Relaxed structures from a DFT study of an O vacancy near the interface of Al2O3 on cation-terminated In0.5Ga0.5As(001)

They can include metastable forms and reference structures, such as a clean host or a free molecule. Learned potentials proposed many of the starting structures, and made any amorphous part.

A reaction's end (Al58As48Ga28H3In28O97, charge +1), relaxed in HSE06:
262
Lattice="11.849 0 0 0 11.7451 0 0.4268 0.5867 31.418" pbc="T T T"
In 0.488 0.107 0.099
Ga 9.091 3.139 0.094
In 6.524 5.649 0.053
O 7.882 10.595 0.129
Ga 2.675 3.318 0.247
In 11.418 6.619 0.287
In 6.15 0.06 0.468
Ga 2.923 9.186 0.866
Ga 8.975 9.277 0.856
As 4.395 4.745 1.524
As 7.651 1.819 1.662
As 10.264 4.713 1.66
As 1.686 1.688 1.836
As 1.546 7.486 1.827
As 7.535 7.478 1.767
As 10.556 10.78 1.89
As 4.441 10.641 2.02
In 0.051 3.231 3.133
In 5.933 3.275 3.086
Ga 9.029 0.378 3.229
Ga 3.105 6.096 3.189
Ga 8.895 6.081 3.252
In 6.005 8.973 3.304
In 0.089 9.124 3.328
Ga 3.016 0.362 3.402
As 1.687 4.653 4.635
As 7.639 10.556 4.629
As 4.47 1.815 4.721
As 10.317 1.851 4.719
As 7.521 4.642 4.694
As 4.338 7.601 4.735
As 10.304 7.586 4.677
As 1.686 10.564 4.794
In 6.038 0.26 6.132
In 0.095 6.142 6.117
Ga 8.961 9.088 6.134
In 11.892 0.324 6.166
Ga 3.04 3.234 6.158
Ga 8.922 3.243 6.185
In 5.978 6.146 6.171
Ga 3.026 9.094 6.229
As 7.582 1.746 7.639
As 1.667 1.773 7.626
As 4.386 4.689 7.642
As 10.321 4.709 7.613
As 1.638 7.616 7.642
As 7.577 7.644 7.613
As 4.42 10.576 7.632
As 10.31 10.563 7.611
Ga 3.031 0.294 9.082
Ga 8.954 0.279 9.085
In 5.984 3.22 9.101
In 11.906 3.236 9.087
Ga 3.015 6.152 9.084
Ga 8.955 6.178 9.069
In 5.984 9.095 9.102
In 11.885 9.096 9.091
As 10.322 1.752 10.549
As 7.583 4.719 10.547
As 4.385 7.6 10.547
As 1.635 10.578 10.539
As 4.386 1.759 10.569
As 1.639 4.717 10.56
As 10.315 7.612 10.573
As 7.58 10.566 10.555
In 6.022 0.319 12.021
In 11.914 0.303 12.038
Ga 3 3.241 11.996
Ga 8.967 3.251 11.987
In 5.981 6.16 12.044
Ga 2.979 9.06 11.957
Ga 8.918 9.072 12.002
In 11.92 6.17 12.069
As 4.363 10.531 13.356
As 10.277 10.551 13.44
As 1.625 1.834 13.497
As 7.6 1.838 13.476
As 4.363 4.681 13.495
As 10.337 4.668 13.518
As 7.571 7.622 13.523
As 1.636 7.676 13.545
Ga 3.039 0.276 14.765
Ga 8.96 0.315 14.868
Ga 3.004 6.148 14.948
In 5.933 9.153 14.886
In 5.951 3.231 14.977
Ga 8.989 6.149 14.969
In 11.755 9.066 14.984
In 11.9 3.255 15.085
As 1.587 10.69 16.244
As 4.497 1.5 16.315
As 7.445 10.757 16.293
As 4.47 7.56 16.389
As 10.358 1.611 16.48
As 7.658 4.562 16.463
As 1.729 4.71 16.547
As 10.373 7.479 16.524
Ga 2.83 8.986 17.438
Ga 8.758 9.069 17.42
Ga 3.085 2.916 17.639
In 6.43 6.432 17.74
In 0.415 0.546 17.989
Ga 8.856 2.847 17.971
In 6.098 0.385 18.207
O 1.455 7.961 18.229
In 0.401 6.099 18.333
O 7.373 8.149 18.339
O 1.649 2.147 18.648
O 7.858 1.482 18.891
O 4.356 3.3 18.982
H 9.617 3.714 19.017
O 8.808 10.069 19.114
O 2.835 9.921 19.159
O 3.474 6.009 19.54
H 11.037 6.379 19.526
O 4.371 0.652 19.571
Al 1.362 8.96 19.646
Al 7.237 9.261 19.709
O 5.751 10.206 19.682
Al 4.684 4.824 19.758
O 6.165 5.809 19.756
O 11.722 11.597 19.911
O 11.503 9.097 20.087
Al 10.175 10.637 20.106
Al 4.085 10.749 20.144
Al 1.296 2.96 20.156
O 1.017 4.673 20.236
Al 4.482 2.167 20.552
Al 8.072 1.446 20.7
O 11.564 2.479 20.826
O 6.338 2.159 20.889
O 9.665 0.518 21.043
Al 3.194 6.807 21.004
O 2.125 8.179 21.04
O 2.76 2.876 21.204
O 7.272 8.196 21.171
Al 6.286 6.686 21.324
O 4.924 4.033 21.359
O 8.62 3.083 21.455
O 9.545 9.738 21.545
Al 11.485 0.794 21.572
Al 10.959 8.648 21.687
O 3.198 10.587 21.786
Al 10.329 3.274 21.911
Al 6.823 3.658 21.892
Al 0.852 4.917 21.936
O 7.447 11.89 21.878
O 4.664 6.979 21.959
O 4.406 1.097 22.164
O 2.46 5.704 22.233
O 10.964 4.936 22.261
O 7.019 5.422 22.343
O 1.292 0.917 22.364
Al 3.429 4.048 22.404
O 9.928 7.459 22.468
Al 8.429 8.581 22.536
Al 2.221 9.235 22.509
Al 6.089 1.034 22.592
O 0.415 9.088 22.748
Al 9.061 11.421 22.764
Al 2.92 12.111 22.83
O 10.955 11.425 22.991
O 11.037 2.339 23.244
O 6.621 2.654 23.326
O 1.396 3.895 23.44
Al 10.295 6.072 23.506
Al 1.029 2.083 23.742
O 2.967 8.126 23.67
O 8.555 9.954 23.72
O 4.284 4.683 23.758
Al 3.793 6.503 23.769
O 8.923 1.107 23.915
O 7.614 7.67 23.856
Al 7.312 5.962 24.04
Al 11.946 10.378 23.966
O 1.942 10.428 24.122
O 2.819 1.476 24.287
O 8.993 5.198 24.253
O 6.267 12.164 24.346
O 11.796 6.4 24.414
Al 7.427 1.73 24.566
O 5.267 6.76 24.75
Al 1.171 5.15 24.808
Al 10.334 1.681 24.909
Al 8.191 8.943 25.137
Al 2.498 9.015 25.127
O 12.123 1.392 25.187
O 2.672 5.887 25.245
Al 5.103 4.73 25.319
O 6.86 4.798 25.278
O 11.07 9.629 25.283
O 6.371 9.534 25.406
O 9.534 7.592 25.537
Al 8.581 4.143 25.727
Al 11.449 7.838 25.721
O 10.293 3.368 25.777
Al 6.098 11.23 25.846
Al 3.72 1.544 25.86
Al 5.43 8.13 25.895
O 7.905 2.504 26.011
O 4.662 3.087 26.005
O 1.302 8.341 26.192
O 9.774 0.515 26.29
O 1.065 4.271 26.316
O 3.785 8.747 26.26
O 4.586 11.858 26.456
O 8.616 9.706 26.713
Al 10.296 10.536 26.742
Al 0.768 1.067 26.829
Al 2.663 5.1 27.046
O 4.551 5.399 26.958
O 11.193 6.593 27.036
Al 9.425 6.67 27.048
O 2.417 1.527 27.091
Al 11.431 3.67 27.118
O 6.596 7.469 27.091
O 12.134 11.2 27.086
O 6.958 12.066 27.2
O 8.779 5.058 27.259
Al 8.475 1.3 27.38
Al 2.649 8.102 27.628
Al 4.883 3.684 27.776
O 11.567 2.067 27.863
O 1.944 6.461 27.964
Al 7.65 8.842 28.051
O 3.127 3.817 28.226
Al 5.623 6.36 28.174
O 10.855 9.468 28.217
O 6.085 9.714 28.447
Al 5.45 12.133 28.363
O 4.932 2.105 28.484
O 8.738 2.693 28.509
O 6.286 4.645 28.493
Al 12.138 6.22 28.456
O 8.901 7.481 28.453
O 4.188 7.568 28.463
Al 0.404 10.417 28.63
Al 3.098 1.956 28.749
Al 8.025 4.255 28.735
O 11.777 4.508 28.686
O 1.994 9.528 28.694
O 9.264 12.079 28.831
O 3.736 11.898 29.094
Al 10.637 1.367 29.249
Al 10.016 8.488 29.464
Al 5.227 8.586 29.456
O 8.469 9.521 29.511
O 11.468 7.204 29.681
O 11.788 11.755 29.742
O 6.229 7.144 29.767
Al 3.06 10.487 29.762
Al 8.094 11.174 29.792
O 6.539 12.041 29.836
O 1.725 2.119 29.894
Al 0.655 3.53 30.026
O 8.332 4.772 30.447
O 10.896 2.679 30.545
O 4.21 9.408 30.597
H 4.135 3.239 30.692
O 1.506 4.643 31.059
O 10.452 8.803 31.186
O 2.174 10.804 31.238

A reaction's end (Al58As48Ga28H3In28O97, charge +1), relaxed in HSE06:
262
Lattice="11.849 0 0 0 11.7451 0 0.4268 0.5867 31.418" pbc="T T T"
In 0.49 0.094 0.116
Ga 9.091 3.133 0.105
In 6.529 5.649 0.058
O 7.882 10.589 0.134
Ga 2.684 3.305 0.253
In 11.413 6.627 0.294
In 6.151 0.059 0.47
Ga 2.929 9.181 0.873
Ga 8.979 9.276 0.864
As 4.398 4.745 1.514
As 7.65 1.818 1.662
As 10.267 4.713 1.658
As 1.688 1.685 1.84
As 1.547 7.484 1.827
As 7.538 7.478 1.765
As 10.556 10.781 1.895
As 4.442 10.643 2.019
In 0.056 3.235 3.131
In 5.934 3.281 3.082
Ga 9.031 0.384 3.229
Ga 3.11 6.096 3.183
Ga 8.898 6.083 3.25
In 6.01 8.977 3.3
In 0.096 9.127 3.328
Ga 3.02 0.365 3.403
As 1.693 4.657 4.625
As 7.642 10.562 4.619
As 4.472 1.823 4.713
As 10.319 1.859 4.711
As 7.521 4.649 4.686
As 4.34 7.605 4.723
As 10.304 7.593 4.666
As 1.688 10.571 4.789
In 6.044 0.27 6.119
In 0.101 6.153 6.099
Ga 8.966 9.098 6.123
In 11.896 0.336 6.159
Ga 3.046 3.243 6.151
Ga 8.927 3.253 6.175
In 5.981 6.157 6.163
Ga 3.031 9.101 6.218
As 1.67 1.787 7.614
As 7.585 1.759 7.621
As 4.388 4.701 7.63
As 10.328 4.726 7.59
As 1.638 7.629 7.622
As 7.58 7.659 7.597
As 4.424 10.588 7.611
As 10.312 10.575 7.596
Ga 8.964 6.195 9.047
Ga 3.038 0.306 9.063
Ga 8.958 0.297 9.068
In 5.992 3.234 9.085
In 11.915 3.262 9.068
Ga 3.013 6.169 9.065
In 5.99 9.116 9.084
In 11.89 9.112 9.075
As 4.393 1.77 10.543
As 10.322 1.784 10.517
As 1.64 4.743 10.544
As 7.598 4.737 10.517
As 4.381 7.627 10.515
As 1.637 10.595 10.516
As 7.583 10.588 10.536
As 10.315 7.633 10.554
Ga 2.978 9.079 11.937
In 6.029 0.341 12.006
In 11.92 0.343 11.995
Ga 3.013 3.261 11.964
Ga 8.977 3.277 11.969
In 5.985 6.183 11.99
Ga 8.924 9.098 11.983
In 11.917 6.197 12.056
As 4.363 10.557 13.332
As 4.394 4.697 13.437
As 10.278 10.604 13.399
As 1.628 1.863 13.454
As 7.605 1.867 13.457
As 10.354 4.675 13.507
As 7.551 7.649 13.481
As 1.658 7.681 13.524
Ga 3.061 0.338 14.726
Ga 8.971 0.357 14.852
Ga 2.996 6.087 14.921
Ga 8.942 6.144 14.899
In 5.906 9.158 14.869
In 11.827 9.17 14.909
In 5.953 3.262 14.954
In 11.981 3.317 15.089
As 1.622 10.772 16.219
As 7.391 10.825 16.248
As 4.468 1.575 16.311
As 10.26 7.658 16.347
As 4.434 7.57 16.359
As 10.37 1.663 16.453
As 7.654 4.595 16.454
As 1.692 4.825 16.573
Ga 2.802 9.025 17.402
Ga 8.678 9.159 17.385
Ga 3.028 3.01 17.612
In 6.401 6.469 17.708
In 0.397 0.572 17.976
Ga 8.856 2.86 17.962
O 1.363 8.076 18.119
In 6.066 0.436 18.168
In 11.746 6.392 18.19
O 7.361 8.172 18.326
O 1.638 2.167 18.676
O 7.851 1.489 18.879
O 4.337 3.291 18.982
H 9.583 3.73 19.03
O 8.789 10.081 19.11
O 2.833 9.907 19.162
O 4.365 0.64 19.57
O 3.431 5.955 19.581
Al 1.354 8.936 19.617
Al 4.688 4.82 19.738
O 6.148 5.831 19.734
Al 7.222 9.26 19.714
O 5.738 10.186 19.705
H 0.333 5.082 19.841
O 11.717 11.578 19.906
O 11.489 9.059 20.086
Al 10.169 10.616 20.096
Al 4.082 10.73 20.137
Al 1.299 2.86 20.23
O 1.002 4.611 20.427
Al 4.495 2.156 20.53
Al 8.065 1.426 20.686
O 11.535 2.453 20.834
O 6.338 2.141 20.885
O 9.657 0.498 21.043
Al 3.175 6.789 21.02
O 2.114 8.164 21.031
O 2.762 2.905 21.24
O 7.268 8.182 21.171
O 4.96 4.032 21.342
Al 6.275 6.676 21.317
O 8.615 3.064 21.459
O 9.538 9.721 21.541
Al 11.469 0.764 21.57
Al 10.953 8.634 21.692
O 3.193 10.58 21.792
Al 10.312 3.253 21.937
Al 6.836 3.645 21.888
O 7.441 11.878 21.878
O 4.652 6.958 21.969
O 4.396 1.106 22.16
Al 0.841 4.91 22.159
O 1.29 0.932 22.348
O 10.937 4.923 22.295
O 7.017 5.414 22.341
O 2.464 5.683 22.287
Al 3.503 4.063 22.387
O 9.924 7.447 22.478
Al 8.421 8.564 22.534
Al 2.215 9.222 22.503
Al 6.083 1.025 22.586
O 0.41 9.069 22.753
Al 9.052 11.405 22.759
Al 2.917 12.105 22.826
O 10.956 11.405 22.987
O 11.03 2.322 23.262
O 6.619 2.643 23.323
Al 10.268 6.077 23.545
O 1.346 3.88 23.559
O 2.952 8.111 23.675
O 8.552 9.938 23.718
Al 1.02 2.056 23.771
O 4.295 4.672 23.774
Al 3.78 6.491 23.791
O 8.921 1.085 23.92
O 7.611 7.654 23.863
Al 7.29 5.946 24.046
Al 11.942 10.361 23.969
O 1.933 10.418 24.124
O 2.805 1.452 24.297
O 8.972 5.177 24.267
O 6.257 12.155 24.342
O 11.807 6.372 24.413
Al 7.423 1.714 24.562
O 5.258 6.753 24.763
Al 10.324 1.667 24.928
Al 1.157 5.136 24.907
Al 8.184 8.929 25.134
Al 2.493 9.011 25.13
O 12.111 1.364 25.205
Al 5.093 4.716 25.345
O 6.847 4.786 25.293
O 2.675 5.864 25.286
O 11.069 9.618 25.291
O 6.367 9.524 25.406
O 9.551 7.563 25.52
Al 8.57 4.128 25.739
Al 11.451 7.835 25.735
O 10.292 3.357 25.796
Al 6.091 11.221 25.844
Al 3.711 1.53 25.87
Al 5.425 8.125 25.905
O 7.905 2.487 26.007
O 4.651 3.075 26.021
O 1.302 8.326 26.197
O 9.767 0.499 26.301
O 3.78 8.742 26.264
O 1.059 4.26 26.4
O 4.579 11.843 26.458
O 8.618 9.68 26.708
Al 0.763 1.054 26.849
Al 10.294 10.524 26.75
O 4.553 5.385 26.983
O 11.199 6.579 27.041
Al 9.429 6.657 27.047
O 2.412 1.522 27.104
Al 2.673 5.087 27.099
O 6.597 7.458 27.092
O 12.133 11.185 27.1
Al 11.405 3.653 27.161
O 6.955 12.051 27.199
O 8.779 5.049 27.266
Al 8.469 1.287 27.39
Al 2.647 8.091 27.637
Al 4.891 3.665 27.798
O 11.557 2.046 27.884
O 1.94 6.454 27.993
Al 7.646 8.829 28.051
Al 5.629 6.351 28.183
O 10.85 9.453 28.217
O 3.141 3.803 28.263
O 8.902 7.472 28.448
O 6.077 9.707 28.438
Al 5.449 12.109 28.367
O 4.936 2.083 28.491
O 8.723 2.686 28.507
O 6.289 4.635 28.508
Al 12.13 6.204 28.475
O 4.191 7.559 28.463
Al 0.4 10.398 28.641
Al 8.026 4.249 28.748
O 11.746 4.498 28.724
O 1.99 9.512 28.701
Al 3.1 1.94 28.767
O 9.26 12.07 28.841
O 3.732 11.881 29.096
Al 10.643 1.337 29.274
Al 10.01 8.477 29.468
Al 5.227 8.581 29.457
O 8.461 9.508 29.51
O 11.457 7.199 29.687
O 6.236 7.143 29.766
Al 3.056 10.473 29.77
Al 8.092 11.161 29.801
O 11.787 11.728 29.758
O 6.537 12.021 29.839
O 1.717 2.1 29.901
Al 0.649 3.513 30.049
O 8.338 4.769 30.453
O 10.893 2.655 30.562
O 4.211 9.398 30.599
H 4.138 3.205 30.703
O 1.515 4.628 31.063
O 10.453 8.809 31.185
O 2.174 10.793 31.245
